Relaxed structures from a DFT study of CH3CH(CH3)CH3 adsorbed on N/Ti-terminated TiN(100)

They can include metastable forms and reference structures, such as a clean host or a free molecule. Learned potentials proposed many of the starting structures, and made any amorphous part.

A slab (C4H10N48Ti48), relaxed in rev-vdW-DF2 with the first 48 atoms held:
110
Lattice="10.7848 0 0 -4.148 9.9552 0 0 0 25" pbc="T T F"
N 0.01 0 6
Ti 2.084 0.415 6
N 4.158 0.83 6
Ti 6.232 1.244 6
N 8.306 1.659 6
Ti -0.405 2.074 6
N 1.669 2.489 6
Ti 3.743 2.904 6
N 5.817 3.318 6
Ti 7.891 3.733 6
N -0.82 4.148 6
Ti 1.254 4.563 6
N 3.328 4.978 6
Ti 5.402 5.392 6
N 7.476 5.807 6
Ti -1.234 6.222 6
N 0.84 6.637 6
Ti 2.914 7.052 6
N 4.988 7.466 6
Ti 7.062 7.881 6
N -1.649 8.296 6
Ti 0.425 8.711 6
N 2.499 9.126 6
Ti 4.573 9.54 6
Ti 0.01 0 8.115
N 2.084 0.415 8.115
Ti 4.158 0.83 8.115
N 6.232 1.244 8.115
Ti 8.306 1.659 8.115
N -0.405 2.074 8.115
Ti 1.669 2.489 8.115
N 3.743 2.904 8.115
Ti 5.817 3.318 8.115
N 7.891 3.733 8.115
Ti -0.82 4.148 8.115
N 1.254 4.563 8.115
Ti 3.328 4.978 8.115
N 5.402 5.392 8.115
Ti 7.476 5.807 8.115
N -1.234 6.222 8.115
Ti 0.84 6.637 8.115
N 2.914 7.052 8.115
Ti 4.988 7.466 8.115
N 7.062 7.881 8.115
Ti -1.649 8.296 8.115
N 0.425 8.711 8.115
Ti 2.499 9.126 8.115
N 4.573 9.54 8.115
N 0.01 0 10.243
Ti 2.083 0.414 10.222
N 4.158 0.83 10.244
Ti 6.232 1.248 10.225
N 8.306 1.66 10.244
Ti -0.406 2.073 10.222
N 1.669 2.489 10.243
Ti 3.746 2.906 10.225
N 5.817 3.318 10.235
Ti 7.888 3.732 10.225
N -0.82 4.148 10.244
Ti 1.256 4.564 10.223
N 3.328 4.978 10.241
Ti 5.402 5.389 10.224
N 7.477 5.807 10.242
Ti -1.234 6.223 10.223
N 0.84 6.636 10.243
Ti 2.913 7.049 10.224
N 4.987 7.466 10.242
Ti 7.062 7.881 10.223
N -1.649 8.296 10.243
Ti 0.425 8.709 10.222
N 2.499 9.126 10.244
Ti 4.573 9.542 10.221
Ti 0.01 0.001 12.238
Ti 4.158 0.829 12.237
Ti 8.306 1.659 12.238
Ti 1.668 2.489 12.236
Ti 5.817 3.319 12.237
Ti -0.819 4.148 12.237
Ti 3.328 4.977 12.238
Ti 7.477 5.807 12.237
Ti 0.84 6.637 12.238
Ti 4.987 7.469 12.234
Ti -1.649 8.296 12.238
Ti 2.499 9.126 12.238
N 2.084 0.415 12.39
N 6.232 1.243 12.389
N -0.405 2.074 12.389
N 3.741 2.903 12.384
N 7.892 3.734 12.387
N 1.254 4.562 12.39
N 5.403 5.395 12.374
N -1.234 6.222 12.39
N 2.914 7.053 12.391
N 7.061 7.881 12.391
N 0.425 8.711 12.389
N 4.573 9.541 12.389
H 5.7 3.454 14.528
H 4.094 5.338 14.962
H 6.563 5.75 15.065
H 3.41 3.749 15.421
C 5.587 3.863 15.557
H 7.685 4.471 15.611
C 4.195 4.484 15.655
C 6.685 4.905 15.764
H 4.977 1.909 16.311
H 6.732 2.202 16.39
C 5.744 2.674 16.504
H 4.012 4.866 16.672
H 6.642 5.313 16.787
H 5.643 2.999 17.552

A slab (C4H10N48Ti48), relaxed in rev-vdW-DF2 with the first 48 atoms held:
110
Lattice="10.7848 0 0 -4.148 9.9552 0 0 0 25" pbc="T T F"
N 0.01 0 6
Ti 2.084 0.415 6
N 4.158 0.83 6
Ti 6.232 1.244 6
N 8.306 1.659 6
Ti -0.405 2.074 6
N 1.669 2.489 6
Ti 3.743 2.904 6
N 5.817 3.318 6
Ti 7.891 3.733 6
N -0.82 4.148 6
Ti 1.254 4.563 6
N 3.328 4.978 6
Ti 5.402 5.392 6
N 7.476 5.807 6
Ti -1.234 6.222 6
N 0.84 6.637 6
Ti 2.914 7.052 6
N 4.988 7.466 6
Ti 7.062 7.881 6
N -1.649 8.296 6
Ti 0.425 8.711 6
N 2.499 9.126 6
Ti 4.573 9.54 6
Ti 0.01 0 8.115
N 2.084 0.415 8.115
Ti 4.158 0.83 8.115
N 6.232 1.244 8.115
Ti 8.306 1.659 8.115
N -0.405 2.074 8.115
Ti 1.669 2.489 8.115
N 3.743 2.904 8.115
Ti 5.817 3.318 8.115
N 7.891 3.733 8.115
Ti -0.82 4.148 8.115
N 1.254 4.563 8.115
Ti 3.328 4.978 8.115
N 5.402 5.392 8.115
Ti 7.476 5.807 8.115
N -1.234 6.222 8.115
Ti 0.84 6.637 8.115
N 2.914 7.052 8.115
Ti 4.988 7.466 8.115
N 7.062 7.881 8.115
Ti -1.649 8.296 8.115
N 0.425 8.711 8.115
Ti 2.499 9.126 8.115
N 4.573 9.54 8.115
N 0.01 0 10.244
Ti 2.085 0.416 10.222
N 4.158 0.83 10.243
Ti 6.232 1.243 10.221
N 8.306 1.659 10.244
Ti -0.405 2.076 10.222
N 1.669 2.489 10.243
Ti 3.742 2.903 10.223
N 5.817 3.319 10.243
Ti 7.892 3.735 10.223
N -0.82 4.148 10.243
Ti 1.254 4.562 10.223
N 3.328 4.977 10.242
Ti 5.403 5.396 10.224
N 7.476 5.807 10.241
Ti -1.236 6.221 10.223
N 0.84 6.637 10.244
Ti 2.917 7.052 10.225
N 4.988 7.467 10.235
Ti 7.059 7.879 10.225
N -1.649 8.296 10.243
Ti 0.426 8.712 10.222
N 2.499 9.125 10.243
Ti 4.573 9.537 10.225
Ti 0.01 0.001 12.237
Ti 4.158 0.829 12.238
Ti 8.306 1.659 12.238
Ti 1.669 2.489 12.238
Ti 5.818 3.316 12.234
Ti -0.82 4.148 12.238
Ti 3.328 4.978 12.237
Ti 7.477 5.808 12.238
Ti 0.839 6.637 12.237
Ti 4.988 7.465 12.237
Ti -1.649 8.296 12.236
Ti 2.499 9.126 12.237
N 2.084 0.415 12.39
N 6.232 1.244 12.389
N -0.405 2.074 12.389
N 3.744 2.904 12.391
N 7.891 3.733 12.391
N 1.254 4.563 12.39
N 5.403 5.39 12.376
N -1.234 6.223 12.39
N 2.912 7.051 12.386
N 7.063 7.882 12.385
N 0.425 8.711 12.389
N 4.573 9.542 12.389
H 5.018 7.359 14.514
H 6.66 5.536 15.047
H 4.202 5.047 15.055
H 3.019 6.302 15.527
H 7.275 7.149 15.512
C 5.098 6.971 15.554
C 4.024 5.9 15.732
C 6.502 6.394 15.723
H 3.867 8.609 16.301
H 5.613 8.957 16.295
C 4.863 8.171 16.469
H 4.033 5.511 16.763
H 6.65 6.032 16.754
H 4.927 7.869 17.527

A slab (C4H10N48Ti48), relaxed in rev-vdW-DF2 with the first 48 atoms held:
110
Lattice="10.7848 0 0 -4.148 9.9552 0 0 0 25" pbc="T T F"
N 0.01 0 6
Ti 2.084 0.415 6
N 4.158 0.83 6
Ti 6.232 1.244 6
N 8.306 1.659 6
Ti -0.405 2.074 6
N 1.669 2.489 6
Ti 3.743 2.904 6
N 5.817 3.318 6
Ti 7.891 3.733 6
N -0.82 4.148 6
Ti 1.254 4.563 6
N 3.328 4.978 6
Ti 5.402 5.392 6
N 7.476 5.807 6
Ti -1.234 6.222 6
N 0.84 6.637 6
Ti 2.914 7.052 6
N 4.988 7.466 6
Ti 7.062 7.881 6
N -1.649 8.296 6
Ti 0.425 8.711 6
N 2.499 9.126 6
Ti 4.573 9.54 6
Ti 0.01 0 8.115
N 2.084 0.415 8.115
Ti 4.158 0.83 8.115
N 6.232 1.244 8.115
Ti 8.306 1.659 8.115
N -0.405 2.074 8.115
Ti 1.669 2.489 8.115
N 3.743 2.904 8.115
Ti 5.817 3.318 8.115
N 7.891 3.733 8.115
Ti -0.82 4.148 8.115
N 1.254 4.563 8.115
Ti 3.328 4.978 8.115
N 5.402 5.392 8.115
Ti 7.476 5.807 8.115
N -1.234 6.222 8.115
Ti 0.84 6.637 8.115
N 2.914 7.052 8.115
Ti 4.988 7.466 8.115
N 7.062 7.881 8.115
Ti -1.649 8.296 8.115
N 0.425 8.711 8.115
Ti 2.499 9.126 8.115
N 4.573 9.54 8.115
N 0.01 0 10.243
Ti 2.084 0.413 10.222
N 4.158 0.83 10.244
Ti 6.232 1.246 10.221
N 8.306 1.659 10.243
Ti -0.406 2.073 10.222
N 1.669 2.489 10.244
Ti 3.743 2.907 10.225
N 5.817 3.319 10.243
Ti 7.89 3.732 10.222
N -0.819 4.148 10.243
Ti 1.257 4.565 10.225
N 3.328 4.977 10.235
Ti 5.399 5.391 10.225
N 7.476 5.807 10.244
Ti -1.233 6.223 10.223
N 0.839 6.637 10.241
Ti 2.913 7.048 10.224
N 4.988 7.466 10.242
Ti 7.062 7.882 10.223
N -1.649 8.296 10.243
Ti 0.424 8.709 10.223
N 2.499 9.126 10.243
Ti 4.574 9.541 10.223
Ti 0.01 0 12.238
Ti 4.158 0.83 12.238
Ti 8.306 1.659 12.238
Ti 1.669 2.488 12.237
Ti 5.817 3.318 12.237
Ti -0.82 4.148 12.236
Ti 3.328 4.979 12.238
Ti 7.477 5.807 12.237
Ti 0.839 6.636 12.238
Ti 4.988 7.466 12.237
Ti -1.649 8.296 12.238
Ti 2.498 9.128 12.234
N 2.084 0.415 12.389
N 6.232 1.244 12.389
N -0.405 2.074 12.39
N 3.743 2.902 12.389
N 7.891 3.733 12.389
N 1.252 4.562 12.385
N 5.404 5.393 12.386
N -1.235 6.221 12.39
N 2.914 7.054 12.376
N 7.062 7.881 12.39
N 0.425 8.711 12.391
N 4.572 9.54 12.391
H 3.255 5.089 14.519
H 1.627 6.935 15.02
H 4.092 7.391 15.071
H 0.984 5.33 15.476
C 3.161 5.481 15.557
H 5.249 6.123 15.569
C 1.762 6.075 15.7
C 4.246 6.537 15.753
H 2.606 3.503 16.294
H 4.356 3.827 16.332
C 3.364 4.279 16.48
H 1.6 6.441 16.727
H 4.222 6.929 16.784
H 3.283 4.585 17.536

A slab (C4H10N48Ti48), relaxed in rev-vdW-DF2 with the first 48 atoms held:
110
Lattice="10.7848 0 0 -4.148 9.9552 0 0 0 25" pbc="T T F"
N 0.01 0 6
Ti 2.084 0.415 6
N 4.158 0.83 6
Ti 6.232 1.244 6
N 8.306 1.659 6
Ti -0.405 2.074 6
N 1.669 2.489 6
Ti 3.743 2.904 6
N 5.817 3.318 6
Ti 7.891 3.733 6
N -0.82 4.148 6
Ti 1.254 4.563 6
N 3.328 4.978 6
Ti 5.402 5.392 6
N 7.476 5.807 6
Ti -1.234 6.222 6
N 0.84 6.637 6
Ti 2.914 7.052 6
N 4.988 7.466 6
Ti 7.062 7.881 6
N -1.649 8.296 6
Ti 0.425 8.711 6
N 2.499 9.126 6
Ti 4.573 9.54 6
Ti 0.01 0 8.115
N 2.084 0.415 8.115
Ti 4.158 0.83 8.115
N 6.232 1.244 8.115
Ti 8.306 1.659 8.115
N -0.405 2.074 8.115
Ti 1.669 2.489 8.115
N 3.743 2.904 8.115
Ti 5.817 3.318 8.115
N 7.891 3.733 8.115
Ti -0.82 4.148 8.115
N 1.254 4.563 8.115
Ti 3.328 4.978 8.115
N 5.402 5.392 8.115
Ti 7.476 5.807 8.115
N -1.234 6.222 8.115
Ti 0.84 6.637 8.115
N 2.914 7.052 8.115
Ti 4.988 7.466 8.115
N 7.062 7.881 8.115
Ti -1.649 8.296 8.115
N 0.425 8.711 8.115
Ti 2.499 9.126 8.115
N 4.573 9.54 8.115
N 0.01 0 10.241
Ti 2.082 0.414 10.223
N 4.158 0.83 10.244
Ti 6.235 1.246 10.224
N 8.306 1.659 10.234
Ti -0.408 2.072 10.225
N 1.669 2.489 10.243
Ti 3.745 2.905 10.222
N 5.817 3.318 10.243
Ti 7.891 3.73 10.225
N -0.82 4.148 10.243
Ti 1.255 4.564 10.222
N 3.329 4.978 10.243
Ti 5.402 5.391 10.221
N 7.476 5.807 10.244
Ti -1.234 6.224 10.222
N 0.839 6.637 10.243
Ti 2.913 7.051 10.223
N 4.988 7.467 10.243
Ti 7.062 7.884 10.223
N -1.649 8.296 10.243
Ti 0.424 8.71 10.223
N 2.499 9.126 10.242
Ti 4.573 9.544 10.225
Ti 0.011 0.001 12.238
Ti 4.157 0.83 12.237
Ti 8.306 1.659 12.237
Ti 1.67 2.489 12.236
Ti 5.817 3.319 12.237
Ti -0.819 4.149 12.236
Ti 3.328 4.978 12.238
Ti 7.476 5.807 12.238
Ti 0.84 6.637 12.238
Ti 4.988 7.465 12.235
Ti -1.65 8.296 12.238
Ti 2.498 9.126 12.237
N 2.084 0.416 12.39
N 6.23 1.244 12.386
N -0.403 2.075 12.384
N 3.743 2.904 12.389
N 7.891 3.736 12.389
N 1.254 4.563 12.39
N 5.403 5.392 12.389
N -1.234 6.222 12.389
N 2.914 7.052 12.391
N 7.061 7.881 12.391
N 0.424 8.711 12.39
N 4.573 9.538 12.378
H 8.368 1.593 14.509
H 3.359 9.266 15.103
H 5.829 9.699 15.05
H -0.152 1.351 15.48
H 6.361 0.599 15.57
C 8.454 1.221 15.555
C 9.847 0.616 15.714
C 7.359 0.179 15.767
H 7.272 2.902 16.289
H 9.026 3.208 16.251
C 8.26 2.443 16.451
H 10.002 0.268 16.749
H 3.227 9.763 16.805
H 8.333 2.159 17.513

A slab (C4H10N48Ti48), relaxed in rev-vdW-DF2 with the first 48 atoms held:
110
Lattice="10.7848 0 0 -4.148 9.9552 0 0 0 25" pbc="T T F"
N 0.01 0 6
Ti 2.084 0.415 6
N 4.158 0.83 6
Ti 6.232 1.244 6
N 8.306 1.659 6
Ti -0.405 2.074 6
N 1.669 2.489 6
Ti 3.743 2.904 6
N 5.817 3.318 6
Ti 7.891 3.733 6
N -0.82 4.148 6
Ti 1.254 4.563 6
N 3.328 4.978 6
Ti 5.402 5.392 6
N 7.476 5.807 6
Ti -1.234 6.222 6
N 0.84 6.637 6
Ti 2.914 7.052 6
N 4.988 7.466 6
Ti 7.062 7.881 6
N -1.649 8.296 6
Ti 0.425 8.711 6
N 2.499 9.126 6
Ti 4.573 9.54 6
Ti 0.01 0 8.115
N 2.084 0.415 8.115
Ti 4.158 0.83 8.115
N 6.232 1.244 8.115
Ti 8.306 1.659 8.115
N -0.405 2.074 8.115
Ti 1.669 2.489 8.115
N 3.743 2.904 8.115
Ti 5.817 3.318 8.115
N 7.891 3.733 8.115
Ti -0.82 4.148 8.115
N 1.254 4.563 8.115
Ti 3.328 4.978 8.115
N 5.402 5.392 8.115
Ti 7.476 5.807 8.115
N -1.234 6.222 8.115
Ti 0.84 6.637 8.115
N 2.914 7.052 8.115
Ti 4.988 7.466 8.115
N 7.062 7.881 8.115
Ti -1.649 8.296 8.115
N 0.425 8.711 8.115
Ti 2.499 9.126 8.115
N 4.573 9.54 8.115
N 0.01 0 10.244
Ti 2.085 0.415 10.222
N 4.158 0.83 10.243
Ti 6.232 1.243 10.222
N 8.306 1.659 10.243
Ti -0.405 2.075 10.222
N 1.669 2.489 10.243
Ti 3.743 2.904 10.224
N 5.817 3.319 10.243
Ti 7.891 3.734 10.222
N -0.819 4.148 10.243
Ti 1.255 4.562 10.224
N 3.328 4.977 10.241
Ti 5.401 5.395 10.224
N 7.476 5.807 10.243
Ti -1.235 6.221 10.221
N 0.84 6.637 10.242
Ti 2.917 7.052 10.224
N 4.988 7.467 10.235
Ti 7.059 7.88 10.225
N -1.65 8.296 10.244
Ti 0.426 8.712 10.223
N 2.499 9.126 10.242
Ti 4.572 9.537 10.225
Ti 0.01 0 12.237
Ti 4.158 0.829 12.238
Ti 8.306 1.659 12.237
Ti 1.669 2.489 12.238
Ti 5.818 3.317 12.236
Ti -0.82 4.148 12.238
Ti 3.329 4.977 12.238
Ti 7.478 5.807 12.237
Ti 0.837 6.637 12.234
Ti 4.987 7.466 12.237
Ti -1.649 8.296 12.238
Ti 2.499 9.127 12.237
N 2.084 0.415 12.389
N 6.232 1.245 12.389
N -0.405 2.074 12.389
N 3.744 2.903 12.39
N 7.891 3.733 12.389
N 1.254 4.563 12.391
N 5.403 5.39 12.383
N -1.235 6.222 12.389
N 2.911 7.052 12.376
N 7.063 7.881 12.389
N 0.425 8.71 12.39
N 4.572 9.541 12.388
H 4.893 7.273 14.524
H 2.967 5.719 14.95
H 2.646 8.198 15.151
H 4.541 4.964 15.351
C 3.839 5.767 15.626
C 4.507 7.138 15.56
H 3.977 9.253 15.704
C 3.511 8.264 15.832
H 6.456 6.432 16.237
H 6.23 8.192 16.387
C 5.725 7.218 16.479
H 3.472 5.563 16.645
H 3.127 8.198 16.863
H 5.425 7.089 17.531
